Relaxed point defects in Re2AlSi3 (Amm2)

Each is one defect in a periodic cell, named by the atoms that it adds and removes. Nearby atoms may have rearranged, and its site needn't be the most stable one. Unless it was free, the lattice is the bulk crystal's, which may come from another functional.

One interstitial H atom (Al3HRe6Si9), relaxed in r2SCAN with the lattice free:
19
Lattice="4.4715 -4.5049 -0.0128 4.5809 2.3513 -3.8978 13.6285 0.2153 -0.0083" pbc="T T T"
Re 13.583 -2.057 -3.875
Re 18.199 -1.973 -3.862
Re 18.048 2.411 -3.87
Re 6.792 0.109 -3.833
Re 15.874 0.241 -3.829
Re 11.429 0.399 -3.835
Si 11.288 -2.087 -2.599
Si 15.858 -1.987 -2.559
Si 4.533 0.057 -2.588
Si 9.061 0.161 -2.603
Si 13.627 0.22 -2.588
Si 6.771 -2.165 -2.541
Al 4.491 -2.217 -1.267
Al 9.058 -2.121 -1.301
Al 13.564 -2.1 -1.301
Si 6.816 0.173 -1.257
Si 11.334 0.2 -1.273
Si 2.257 0.008 -1.244
H 5.637 -3.083 -0.077
